Relaxed structures from a DFT study of the reaction Si3H8* → SiH3SiHSiH3* + H* on Si-terminated C54-TiSi2(111) precovered with 10.3 Cl per nm²

They can include metastable forms and reference structures, such as a clean host or a free molecule. Learned potentials proposed many of the starting structures, and made any amorphous part.

A slab (Cl14Si48Ti24), relaxed in rev-vdW-DF2 with the first 30 atoms held:
86
Lattice="11.8869 0 0 -3.2621 11.4608 0 0 0 27.5" pbc="T T F"
Si 0.07 2.651 6
Si 6.014 2.651 6
Si 2.945 6.471 6
Si 8.889 6.471 6
Si -0.123 10.292 6
Si 5.82 10.292 6
Si 3.042 1.896 6.934
Si 8.986 1.896 6.934
Si -0.026 5.716 6.934
Si 5.917 5.716 6.934
Si 2.849 9.536 6.934
Si 8.792 9.536 6.934
Ti 5.072 0.384 7.256
Ti 11.016 0.384 7.256
Ti 2.004 4.204 7.256
Ti 7.947 4.204 7.256
Ti -1.065 8.024 7.256
Ti 4.879 8.024 7.256
Ti -0.968 3.448 8.19
Ti 4.975 3.448 8.19
Ti 1.907 7.269 8.19
Ti 7.85 7.269 8.19
Ti -1.162 11.089 8.19
Ti 4.782 11.089 8.19
Si 1.062 1.936 8.512
Si 7.005 1.936 8.512
Si 3.937 5.757 8.512
Si 9.88 5.757 8.512
Si 0.868 9.577 8.512
Si 6.812 9.577 8.512
Si 3.933 1.231 9.421
Si 9.953 1.209 9.406
Si 0.923 5.046 9.425
Si 6.873 4.993 9.43
Si -2.137 8.856 9.434
Si 3.761 8.884 9.474
Si 2.878 3.512 9.638
Si 8.861 3.458 9.738
Si -0.151 7.281 9.677
Si 5.74 7.323 9.669
Si 8.652 11.092 9.68
Si 2.687 11.173 9.718
Si 0.04 2.686 10.524
Si -0.197 10.319 10.585
Si 5.775 10.364 10.564
Si 6.009 2.679 10.724
Si 2.869 6.519 10.669
Si 8.915 6.523 10.715
Ti 4.87 5.019 11.031
Ti 7.723 8.775 11.005
Ti 8.06 1.204 11.096
Ti 2.008 1.136 11.188
Ti -1.039 4.91 11.183
Ti 1.849 8.854 11.281
Si 6.811 6.414 11.77
Ti 10.975 0.307 11.935
Si 3.842 2.768 11.862
Ti 1.814 4.202 11.879
Ti -1.155 8.052 11.876
Ti 4.744 8.071 11.92
Ti 4.917 0.405 12.007
Si 0.799 6.525 11.98
Si 10.09 2.636 12.139
Ti 7.842 4.074 12.05
Si -2.254 10.218 12.133
Si 3.784 10.515 12.12
Si 0.396 2.405 13.121
Si 5.636 3.32 13.207
Si 5.851 10.599 13.192
Si 0.281 9.679 13.256
Cl 6.853 7.947 13.424
Cl 2.963 0.458 13.53
Si 4.439 5.392 13.543
Cl 2.948 8.046 13.547
Cl 8.334 2.126 13.61
Si 10.253 5.517 13.629
Cl 6.03 0.033 14.142
Cl -1.985 7.624 14.133
Cl 8.73 10.701 14.114
Cl 2.471 4.773 14.222
Cl 8.218 5.06 14.392
Cl 0.65 2.151 15.203
Cl 0.49 9.367 15.309
Cl 5.693 10.46 15.297
Cl -0.602 5.129 15.392
Cl 5.108 6.122 15.39
